Relaxed crystal structures

Na3NXe (Pm-3m), relaxed in r2SCAN+rVV10:
{"group": "Pm-3m", "cell": {"a": 4.872}, "sites": [["Na", "3c", 0, 0.5, 0.5], ["Xe", "1a", 0, 0, 0], ["N", "1b", 0.5, 0.5, 0.5]]}

Li3HgN (Pm-3m), relaxed in r2SCAN+rVV10:
{"group": "Pm-3m", "cell": {"a": 4.024}, "sites": [["Li", "3c", 0, 0.5, 0.5], ["Hg", "1a", 0, 0, 0], ["N", "1b", 0.5, 0.5, 0.5]]}

Yb3SbN (Pm-3m), relaxed in r2SCAN+rVV10:
{"group": "Pm-3m", "cell": {"a": 4.736}, "sites": [["Yb", "3c", 0, 0.5, 0.5], ["Sb", "1a", 0, 0, 0], ["N", "1b", 0.5, 0.5, 0.5]]}

ThTaN3 (R-3c), relaxed in r2SCAN+rVV10:
{"group": "R-3c", "cell": {"a": 5.726, "c": 13.749}, "sites": [["Th", "6a", 0, 0, 0.25], ["Ta", "6b", 0, 0, 0], ["N", "18e", 0.5853, 0, 0.25]]}
